Relaxed crystal structures

YSi3O (P-3m1), relaxed in r2SCAN+rVV10:
{"group": "P-3m1", "cell": {"a": 3.79, "c": 14.692}, "sites": [["Si", "2d", "1/3", "2/3", 0.0271], ["Si", "2d", "1/3", "2/3", 0.1868], ["Si", "2c", 0, 0, 0.2485], ["Y", "2d", "1/3", "2/3", 0.4035], ["O", "2d", "1/3", "2/3", 0.5593]]}

NaGe3O (R-3m), relaxed in r2SCAN+rVV10:
{"group": "R-3m", "cell": {"a": 4.013, "c": 40.717}, "sites": [["Ge", "6c", 0, 0, 0.3433], ["Ge", "6c", 0, 0, 0.4033], ["Ge", "6c", 0, 0, 0.0901], ["O", "6c", 0, 0, 0.1338], ["Na", "6c", 0, 0, 0.1899]]}

LuSi3O (P-3m1), relaxed in r2SCAN+rVV10:
{"group": "P-3m1", "cell": {"a": 3.749, "c": 14.486}, "sites": [["Si", "2d", "1/3", "2/3", 0.0282], ["Si", "2d", "1/3", "2/3", 0.1901], ["Si", "2c", 0, 0, 0.2535], ["Lu", "2d", "1/3", "2/3", 0.4053], ["O", "2d", "1/3", "2/3", 0.5589]]}

DySi3O (P-3m1), relaxed in r2SCAN+rVV10:
{"group": "P-3m1", "cell": {"a": 3.793, "c": 29.223}, "sites": [["Si", "2d", "1/3", "2/3", 0.0138], ["Si", "2d", "1/3", "2/3", 0.0943], ["Si", "2c", 0, 0, 0.1216], ["Si", "2c", 0, 0, 0.2019], ["Si", "2d", "1/3", "2/3", 0.7671], ["Dy", "2c", 0, 0, 0.3104], ["O", "2d", "1/3", "2/3", 0.329], ["O", "2c", 0, 0, 0.3885], ["Dy", "2d", "1/3", "2/3", 0.407], ["Si", "2d", "1/3", "2/3", 0.5167]]}

LuSi3O (P-3m1), relaxed in r2SCAN+rVV10:
{"group": "P-3m1", "cell": {"a": 3.761, "c": 57.559}, "sites": [["Si", "2d", "1/3", "2/3", 0.0071], ["Si", "2d", "1/3", "2/3", 0.0479], ["Si", "2c", 0, 0, 0.0622], ["Si", "2c", 0, 0, 0.103], ["Si", "2d", "1/3", "2/3", 0.8828], ["Si", "2d", "1/3", "2/3", 0.8419], ["Si", "2d", "1/3", "2/3", 0.1722], ["Si", "2d", "1/3", "2/3", 0.2129], ["Si", "2c", 0, 0, 0.2289], ["Lu", "2d", "1/3", "2/3", 0.267], ["O", "2d", "1/3", "2/3", 0.7241], ["O", "2d", "1/3", "2/3", 0.3057], ["Lu", "2d", "1/3", "2/3", 0.6854], ["Si", "2c", 0, 0, 0.352], ["Si", "2d", "1/3", "2/3", 0.631], ["Lu", "2c", 0, 0, 0.4065], ["O", "2d", "1/3", "2/3", 0.4153], ["O", "2c", 0, 0, 0.4452], ["Lu", "2d", "1/3", "2/3", 0.4541], ["Si", "2d", "1/3", "2/3", 0.5085]]}

NdSi3O (P-3m1), relaxed in r2SCAN+rVV10:
{"group": "P-3m1", "cell": {"a": 3.873, "c": 29.979}, "sites": [["Si", "2d", "1/3", "2/3", 0.0129], ["Si", "2d", "1/3", "2/3", 0.0915], ["Si", "2c", 0, 0, 0.117], ["Si", "2c", 0, 0, 0.1953], ["Si", "2d", "1/3", "2/3", 0.7752], ["Nd", "2c", 0, 0, 0.3042], ["O", "2d", "1/3", "2/3", 0.3249], ["O", "2c", 0, 0, 0.3851], ["Nd", "2d", "1/3", "2/3", 0.4058], ["Si", "2d", "1/3", "2/3", 0.516]]}

LuSi3O (P-3m1), relaxed in r2SCAN+rVV10:
{"group": "P-3m1", "cell": {"a": 3.757, "c": 28.843}, "sites": [["Si", "2d", "1/3", "2/3", 0.0142], ["Si", "2d", "1/3", "2/3", 0.0957], ["Si", "2c", 0, 0, 0.124], ["Si", "2c", 0, 0, 0.2053], ["Si", "2d", "1/3", "2/3", 0.7629], ["Lu", "2c", 0, 0, 0.3132], ["O", "2d", "1/3", "2/3", 0.3311], ["O", "2c", 0, 0, 0.3905], ["Lu", "2d", "1/3", "2/3", 0.4083], ["Si", "2d", "1/3", "2/3", 0.517]]}

DySi3O (R-3m), relaxed in r2SCAN+rVV10:
{"group": "R-3m", "cell": {"a": 3.794, "c": 87.448}, "sites": [["Si", "6c", 0, 0, 0.3379], ["Si", "6c", 0, 0, 0.3648], ["Si", "6c", 0, 0, 0.0407], ["Si", "6c", 0, 0, 0.0675], ["Si", "6c", 0, 0, 0.2558], ["Dy", "6c", 0, 0, 0.4367], ["O", "6c", 0, 0, 0.1097], ["O", "6c", 0, 0, 0.4627], ["Dy", "6c", 0, 0, 0.1356], ["Si", "6c", 0, 0, 0.1722]]}

DySi3O (P-3m1), relaxed in r2SCAN+rVV10:
{"group": "P-3m1", "cell": {"a": 3.795, "c": 43.785}, "sites": [["Si", "2d", "1/3", "2/3", 0.0092], ["Si", "2d", "1/3", "2/3", 0.0629], ["Si", "2c", 0, 0, 0.0813], ["Si", "2c", 0, 0, 0.135], ["Si", "2d", "1/3", "2/3", 0.8468], ["Si", "2d", "1/3", "2/3", 0.7932], ["Si", "2d", "1/3", "2/3", 0.2275], ["Dy", "2d", "1/3", "2/3", 0.7208], ["O", "2c", 0, 0, 0.2916], ["O", "2d", "1/3", "2/3", 0.6687], ["Dy", "2c", 0, 0, 0.3437], ["Si", "2d", "1/3", "2/3", 0.3946], ["Si", "2c", 0, 0, 0.4168], ["Dy", "2d", "1/3", "2/3", 0.4677], ["O", "2d", "1/3", "2/3", 0.5199]]}

DySi3O (P-3m1), relaxed in r2SCAN+rVV10:
{"group": "P-3m1", "cell": {"a": 3.796, "c": 58.341}, "sites": [["Si", "2d", "1/3", "2/3", 0.0069], ["Si", "2d", "1/3", "2/3", 0.0472], ["Si", "2c", 0, 0, 0.061], ["Si", "2c", 0, 0, 0.1013], ["Si", "2d", "1/3", "2/3", 0.8849], ["Si", "2d", "1/3", "2/3", 0.8446], ["Si", "2d", "1/3", "2/3", 0.1691], ["Si", "2d", "1/3", "2/3", 0.2092], ["Si", "2c", 0, 0, 0.2248], ["Dy", "2d", "1/3", "2/3", 0.2636], ["O", "2d", "1/3", "2/3", 0.7271], ["O", "2d", "1/3", "2/3", 0.3027], ["Dy", "2d", "1/3", "2/3", 0.6881], ["Si", "2c", 0, 0, 0.3501], ["Si", "2d", "1/3", "2/3", 0.6332], ["Dy", "2c", 0, 0, 0.405], ["O", "2d", "1/3", "2/3", 0.4143], ["O", "2c", 0, 0, 0.4442], ["Dy", "2d", "1/3", "2/3", 0.4535], ["Si", "2d", "1/3", "2/3", 0.5083]]}

DySi3O (P21/m), relaxed in r2SCAN+rVV10:
{"group": "P2_1/m", "cell": {"a": 7.496, "b": 3.823, "c": 13.218, "beta": 95.98}, "sites": [["Si", "2e", 0.7535, 0.25, 0.0327], ["Si", "2e", 0.2659, 0.25, 0.0701], ["Si", "2e", 0.005, 0.25, 0.1535], ["Si", "2e", 0.5543, 0.25, 0.1583], ["Si", "2e", 0.0226, 0.25, 0.7445], ["Si", "2e", 0.3713, 0.25, 0.7394], ["Dy", "2e", 0.8558, 0.25, 0.4192], ["Dy", "2e", 0.3661, 0.25, 0.409], ["O", "2e", 0.1293, 0.25, 0.4922], ["O", "2e", 0.6216, 0.25, 0.5082]]}
